Relaxed surfaces of BaZn11 (I41/amd)

Miller indices refer to the conventional cell with roughly a = 10.7 Å, c = 6.9 Å. A slab's termination, or an adsorbate's site, needn't be the most stable one. Unless it was free, the lattice is the bulk crystal's, which may come from another functional.

A (100) slab with Ba5Zn9 beyond the crystal's formula (Ba12Zn86), relaxed in r2SCAN:
98
Lattice="10.7036 0 0 0 13.8118 0 0 0 26.5036" pbc="T T F"
Ba 2.638 2.69 7.821
Ba 2.65 9.539 7.841
Ba 8.042 11.128 7.8
Zn 5.379 0.008 7.922
Ba 8.037 4.277 7.856
Zn 0.229 13.739 7.899
Zn 2.756 13.093 8.097
Zn 7.929 0.785 8.188
Zn 10.176 2.026 9.13
Zn 4.877 11.629 9.149
Zn 5.799 2.209 9.171
Zn 0.438 11.568 9.19
Zn 4.99 4.764 9.339
Zn 10.355 8.986 9.331
Zn 5.697 9.069 9.306
Zn 6.664 6.568 9.981
Zn 4.04 7.244 9.975
Zn 4.011 0.514 10.113
Zn 9.433 6.558 10.084
Zn 1.36 7.304 10.068
Zn 6.712 13.269 10.131
Zn 9.385 13.323 10.06
Zn 1.391 0.536 10.152
Zn 8.023 8.642 10.484
Zn 2.7 5.207 10.614
Zn 2.668 12.112 10.573
Zn 8.029 1.721 10.668
Zn 9.477 3.945 10.794
Zn 1.269 3.083 10.89
Zn 3.925 3.013 11.001
Zn 6.757 3.894 11.044
Zn 6.698 10.785 11.029
Zn 9.33 10.786 11.035
Zn 1.368 9.948 11.104
Zn 3.972 9.939 11.064
Zn 0.488 5.593 11.839
Zn 5.792 1.27 11.908
Zn 10.269 1.258 11.909
Zn 5.809 8.198 11.917
Zn 0.451 12.52 11.9
Zn 4.894 12.53 11.904
Zn 4.922 5.646 11.957
Zn 10.238 8.234 11.995
Zn 0.005 3.437 13.179
Zn 5.316 3.454 13.223
Ba 8.066 6.024 13.206
Zn 8.004 9.438 13.218
Zn 2.677 11.248 13.25
Ba 8.04 12.929 13.247
Ba 2.664 0.882 13.256
Zn 8.027 2.564 13.254
Zn 2.7 4.374 13.286
Ba 2.637 7.788 13.297
Zn 5.388 10.357 13.28
Zn 10.699 10.375 13.325
Zn 0.466 5.578 14.509
Zn 5.782 8.166 14.547
Zn 5.81 1.282 14.6
Zn 10.253 1.292 14.604
Zn 4.895 5.614 14.587
Zn 4.912 12.542 14.596
Zn 0.434 12.554 14.595
Zn 10.215 8.219 14.664
Zn 6.732 3.873 15.44
Zn 9.336 3.864 15.4
Zn 1.374 3.026 15.468
Zn 4.005 3.027 15.475
Zn 3.946 9.917 15.46
Zn 6.779 10.799 15.502
Zn 9.435 10.729 15.613
Zn 1.227 9.867 15.71
Zn 2.674 12.091 15.836
Zn 8.035 1.7 15.93
Zn 8.003 8.605 15.89
Zn 2.681 5.17 16.02
Zn 1.319 0.488 16.444
Zn 3.991 0.543 16.373
Zn 9.344 6.508 16.436
Zn 1.27 7.254 16.419
Zn 6.693 13.298 16.39
Zn 9.313 13.276 16.352
Zn 6.664 6.568 16.529
Zn 4.039 7.244 16.523
Zn 5.006 4.743 17.198
Zn 0.349 4.826 17.173
Zn 5.714 9.048 17.165
Zn 10.265 2.244 17.313
Zn 4.905 11.603 17.332
Zn 5.827 2.183 17.354
Zn 0.527 11.785 17.374
Zn 2.775 13.027 18.316
Zn 7.948 0.719 18.406
Zn 10.475 0.072 18.605
Ba 2.667 9.534 18.647
Zn 5.325 13.804 18.581
Ba 2.661 2.684 18.703
Ba 8.053 4.273 18.663
Ba 8.065 11.122 18.683

A (100) slab with Ba2 beyond the crystal's formula (Ba6Zn44), relaxed in r2SCAN:
50
Lattice="6.9059 0 0 0 10.7036 0 0 0 26.5036" pbc="T T F"
Ba 4.32 2.631 7.725
Ba 2.672 8.035 7.83
Zn 6.902 0.265 7.994
Zn 0.947 2.587 8.269
Zn 2.226 0.369 9.214
Zn 2.134 4.812 9.154
Zn 4.78 10.305 9.185
Zn 4.714 5.7 9.325
Zn 6.502 4.072 10.019
Zn 0.374 6.615 9.973
Zn 0.426 9.309 9.976
Zn 6.344 1.474 10.237
Zn 5.197 8.004 10.47
Zn 1.718 2.638 10.728
Zn 3.88 1.346 11.041
Zn 2.973 6.693 10.956
Zn 3.058 9.334 11.019
Zn 3.904 3.939 11.052
Zn 1.238 0.4 11.903
Zn 1.292 4.89 11.895
Zn 5.62 10.238 11.871
Zn 5.614 5.805 11.954
Ba 0.874 8.016 13.178
Zn 4.336 8.043 13.171
Zn 3.453 0 13.252
Zn 2.57 2.66 13.332
Ba 6.032 2.688 13.326
Zn 3.453 5.352 13.252
Zn 1.292 4.899 14.549
Zn 1.285 0.466 14.633
Zn 5.614 5.814 14.609
Zn 5.668 10.304 14.6
Zn 3.848 1.37 15.485
Zn 3.933 4.01 15.547
Zn 3.002 6.765 15.452
Zn 3.026 9.358 15.463
Zn 5.188 8.065 15.775
Zn 1.708 2.699 16.034
Zn 0.561 9.23 16.267
Zn 6.48 1.395 16.527
Zn 6.532 4.088 16.53
Zn 0.404 6.631 16.484
Zn 2.192 5.003 17.179
Zn 2.126 0.399 17.318
Zn 4.772 5.891 17.35
Zn 4.68 10.334 17.29
Zn 5.959 8.117 18.234
Zn 0.004 10.439 18.51
Ba 4.234 2.668 18.674
Ba 2.586 8.073 18.778

A (100) slab with Ba2Zn6 beyond the crystal's formula (Ba6Zn50), relaxed in r2SCAN:
56
Lattice="6.9059 0 0 0 10.7036 0 0 0 29.1652" pbc="T T F"
Zn 2.613 0.826 8.601
Zn 4.273 9.879 8.607
Ba 6.068 2.598 8.937
Ba 0.836 8.101 8.937
Zn 3.452 5.35 9.299
Zn 2.604 3.065 9.459
Zn 4.299 7.637 9.46
Zn 1.221 4.957 10.51
Zn 5.682 5.744 10.511
Zn 1.227 0.428 10.616
Zn 5.675 10.268 10.612
Zn 3.855 1.284 11.281
Zn 3.051 9.416 11.288
Zn 4.02 3.928 11.47
Zn 2.885 6.773 11.469
Zn 1.75 2.691 11.955
Zn 5.155 8.01 11.955
Zn 6.432 1.393 12.356
Zn 6.485 4.002 12.354
Zn 0.42 6.699 12.351
Zn 0.472 9.309 12.359
Zn 2.167 0.438 13.237
Zn 2.191 4.916 13.239
Zn 4.714 5.787 13.238
Zn 4.739 10.265 13.237
Zn 0 0 14.583
Zn 0.886 2.681 14.58
Ba 4.312 2.65 14.583
Zn 0 5.352 14.583
Zn 6.02 8.023 14.585
Ba 2.594 8.053 14.583
Zn 2.167 0.439 15.929
Zn 2.192 4.917 15.927
Zn 4.715 5.787 15.926
Zn 4.739 10.266 15.928
Zn 6.434 1.395 16.807
Zn 6.486 4.005 16.815
Zn 0.421 6.701 16.811
Zn 0.474 9.31 16.81
Zn 1.751 2.693 17.21
Zn 5.156 8.013 17.21
Zn 4.021 3.931 17.696
Zn 2.886 6.776 17.695
Zn 3.855 1.288 17.877
Zn 3.051 9.42 17.884
Zn 5.679 10.276 18.55
Zn 1.231 0.436 18.553
Zn 1.224 4.96 18.654
Zn 5.685 5.747 18.655
Zn 2.607 3.066 19.705
Zn 4.302 7.638 19.706
Zn 3.454 5.353 19.866
Ba 6.07 2.603 20.229
Ba 0.838 8.106 20.228
Zn 2.633 0.824 20.559
Zn 4.293 9.877 20.565

A (100) slab with Ba4Zn4 beyond the crystal's formula (Ba12Zn92), relaxed in r2SCAN:
104
Lattice="10.7036 0 0 0 13.8118 0 0 0 29.1652" pbc="T T F"
Zn 9.874 2.493 8.609
Zn 0.788 4.194 8.649
Ba 8.094 5.934 8.929
Ba 2.613 0.794 9.08
Ba 2.638 7.67 9.089
Ba 8.059 12.965 9.107
Zn 5.333 3.41 9.335
Zn 7.616 2.532 9.456
Zn 3.043 4.278 9.492
Zn 8.039 9.233 9.653
Zn 5.715 1.15 10.538
Zn 4.966 5.672 10.504
Zn 5.814 8.204 10.494
Zn 10.239 8.208 10.548
Zn 10.301 1.15 10.642
Zn 0.428 5.68 10.582
Zn 4.966 12.493 10.628
Zn 0.384 12.49 10.684
Zn 1.296 3.019 11.299
Zn 9.44 3.814 11.255
Zn 1.304 9.986 11.282
Zn 4.055 9.983 11.26
Zn 6.676 10.744 11.312
Zn 9.374 10.748 11.339
Zn 3.923 2.856 11.497
Zn 6.784 4.001 11.458
Zn 2.68 12.038 11.798
Zn 8.015 1.73 11.944
Zn 2.691 5.181 11.959
Zn 8.032 8.61 12.175
Zn 9.298 6.382 12.281
Zn 6.689 6.46 12.314
Zn 1.357 7.388 12.31
Zn 3.999 7.395 12.272
Zn 1.42 0.428 12.4
Zn 3.995 0.384 12.417
Zn 6.739 13.351 12.4
Zn 9.317 13.352 12.452
Zn 5.791 2.174 13.241
Zn 10.273 2.157 13.245
Zn 0.441 4.714 13.23
Zn 4.912 4.695 13.233
Zn 5.772 9.099 13.237
Zn 10.293 9.102 13.239
Zn 0.445 11.641 13.27
Zn 4.913 11.638 13.251
Zn 5.312 6.913 14.531
Zn 10.658 6.907 14.518
Ba 2.672 9.504 14.531
Zn 2.697 12.931 14.492
Zn 0.046 -0.001 14.647
Zn 8.045 0.857 14.609
Ba 2.657 2.598 14.614
Ba 8.047 4.308 14.551
Zn 2.659 6.049 14.557
Ba 8.032 11.214 14.634
Zn 5.392 13.805 14.635
Zn 8.006 7.786 14.673
Zn 5.791 2.211 15.932
Zn 10.262 2.192 15.935
Zn 0.431 4.749 15.92
Zn 4.913 4.732 15.924
Zn 5.791 9.08 15.915
Zn 10.259 9.077 15.895
Zn 0.411 11.616 15.926
Zn 4.932 11.619 15.929
Zn 6.708 6.522 16.748
Zn 1.387 7.366 16.713
Zn 9.283 6.478 16.766
Zn 3.965 7.367 16.766
Zn 4.014 0.446 16.851
Zn 1.406 0.524 16.884
Zn 6.705 13.323 16.893
Zn 9.346 13.33 16.856
Zn 2.672 12.108 16.99
Zn 8.013 1.725 17.207
Zn 2.688 5.176 17.221
Zn 8.024 8.68 17.367
Zn 3.919 2.905 17.708
Zn 6.781 4.05 17.668
Zn 1.329 9.969 17.826
Zn 1.264 3.092 17.91
Zn 9.408 3.887 17.867
Zn 4.028 9.973 17.853
Zn 6.649 10.735 17.905
Zn 9.4 10.731 17.883
Zn 0.403 5.756 18.523
Zn 5.738 8.225 18.538
Zn 10.32 8.227 18.481
Zn 10.275 1.225 18.583
Zn 4.988 5.756 18.627
Zn 0.464 12.51 18.618
Zn 5.738 1.234 18.661
Zn 4.889 12.514 18.671
Zn 2.664 11.485 19.512
Zn 7.661 2.628 19.673
Zn 3.088 4.374 19.71
Zn 5.371 3.496 19.83
Ba 8.09 6.111 20.085
Ba 2.644 7.753 20.058
Ba 8.065 13.048 20.076
Ba 2.61 0.972 20.236
Zn 9.915 2.712 20.516
Zn 0.829 4.413 20.556

A (100) slab with Ba3Zn7 beyond the crystal's formula (Ba6Zn40), relaxed in r2SCAN:
46
Lattice="6.9059 0 0 0 10.7036 0 0 0 26.5036" pbc="T T F"
Ba 6.2 2.676 7.9
Ba 0.706 8.028 7.9
Zn 1.299 0.343 9.316
Zn 1.299 5.009 9.316
Zn 5.607 5.695 9.316
Zn 5.607 10.361 9.316
Zn 3.803 1.325 9.925
Zn 3.803 4.027 9.925
Zn 3.103 6.676 9.925
Zn 3.103 9.379 9.925
Zn 1.75 2.676 10.507
Zn 5.156 8.028 10.507
Zn 6.49 1.386 11.074
Zn 6.49 3.966 11.074
Zn 0.416 6.738 11.074
Zn 0.416 9.318 11.074
Zn 2.183 0.445 11.915
Zn 2.183 4.907 11.915
Zn 4.723 5.796 11.915
Zn 4.723 10.259 11.915
Zn 0 0 13.252
Zn 0.862 2.676 13.252
Ba 4.303 2.676 13.252
Zn 0 5.352 13.252
Ba 2.603 8.028 13.252
Zn 6.044 8.028 13.252
Zn 2.183 0.445 14.589
Zn 2.183 4.907 14.589
Zn 4.723 5.796 14.589
Zn 4.723 10.259 14.589
Zn 6.49 1.386 15.43
Zn 6.49 3.966 15.43
Zn 0.416 6.738 15.43
Zn 0.416 9.318 15.43
Zn 1.75 2.676 15.996
Zn 5.156 8.028 15.996
Zn 3.803 1.325 16.579
Zn 3.803 4.027 16.579
Zn 3.103 6.676 16.579
Zn 3.103 9.379 16.579
Zn 1.299 0.343 17.187
Zn 1.299 5.009 17.187
Zn 5.607 5.695 17.187
Zn 5.607 10.361 17.187
Ba 6.2 2.676 18.604
Ba 0.706 8.028 18.604

A (100) slab with Ba5Zn5 beyond the crystal's formula (Ba12Zn82), relaxed in r2SCAN:
94
Lattice="10.7036 0 0 0 13.8118 0 0 0 26.5036" pbc="T T F"
Ba 2.676 0.927 7.827
Ba 8.028 6.201 7.907
Ba 2.676 7.689 7.876
Ba 8.028 13.11 7.856
Zn 2.676 11.462 8.292
Zn 0.456 12.517 9.166
Zn 4.896 12.517 9.166
Zn 5.719 1.337 9.298
Zn 10.337 1.337 9.298
Zn 0.337 5.639 9.339
Zn 5.015 5.639 9.339
Zn 5.719 8.188 9.312
Zn 10.336 8.188 9.312
Zn 6.659 10.735 9.901
Zn 9.396 10.735 9.901
Zn 1.284 3.127 9.997
Zn 4.068 3.127 9.997
Zn 6.688 3.827 9.965
Zn 9.367 3.827 9.965
Zn 1.333 9.955 9.965
Zn 4.019 9.955 9.965
Zn 8.028 1.727 10.509
Zn 2.676 5.171 10.485
Zn 8.028 8.681 10.468
Zn 2.676 12.108 10.799
Zn 1.368 0.471 11.01
Zn 3.984 0.471 11.01
Zn 6.715 13.346 10.961
Zn 9.341 13.346 10.961
Zn 6.737 6.517 11.119
Zn 9.318 6.517 11.119
Zn 1.395 7.341 11.088
Zn 3.957 7.341 11.088
Zn 5.827 2.178 11.93
Zn 10.229 2.178 11.93
Zn 0.454 4.763 11.935
Zn 4.898 4.763 11.935
Zn 5.786 9.085 11.906
Zn 10.269 9.085 11.906
Zn 0.411 11.611 11.879
Zn 4.94 11.611 11.879
Zn 8.028 0.887 13.234
Ba 2.676 2.595 13.215
Zn 8.028 7.748 13.194
Ba 8.028 11.206 13.203
Zn 5.383 13.782 13.198
Zn 10.672 13.782 13.198
Ba 8.028 4.311 13.288
Zn 2.676 6.018 13.269
Zn 0.031 6.936 13.306
Zn 5.32 6.936 13.306
Ba 2.676 9.512 13.301
Zn 2.676 12.97 13.309
Zn 5.806 2.143 14.569
Zn 10.25 2.143 14.569
Zn 0.475 4.728 14.573
Zn 4.877 4.728 14.573
Zn 5.763 9.107 14.624
Zn 10.292 9.107 14.624
Zn 0.435 11.632 14.598
Zn 4.917 11.632 14.598
Zn 1.386 0.389 15.384
Zn 3.966 0.389 15.384
Zn 6.747 13.377 15.415
Zn 9.309 13.377 15.415
Zn 6.719 6.435 15.493
Zn 9.336 6.435 15.493
Zn 1.363 7.371 15.543
Zn 3.989 7.371 15.543
Zn 8.028 8.609 15.704
Zn 8.028 1.735 16.019
Zn 2.676 5.179 15.995
Zn 2.676 12.037 16.036
Zn 1.337 3.079 16.539
Zn 4.015 3.079 16.539
Zn 6.636 3.778 16.506
Zn 9.419 3.778 16.506
Zn 6.685 10.763 16.539
Zn 9.371 10.763 16.539
Zn 1.307 9.983 16.603
Zn 4.044 9.983 16.603
Zn 5.689 1.267 17.165
Zn 10.367 1.267 17.165
Zn 0.367 5.569 17.206
Zn 4.985 5.569 17.206
Zn 0.367 12.53 17.192
Zn 4.984 12.53 17.192
Zn 5.808 8.201 17.337
Zn 10.248 8.201 17.337
Zn 8.028 9.256 18.212
Ba 2.676 0.705 18.596
Ba 2.676 7.608 18.647
Ba 8.028 13.029 18.628
Ba 8.028 5.979 18.677
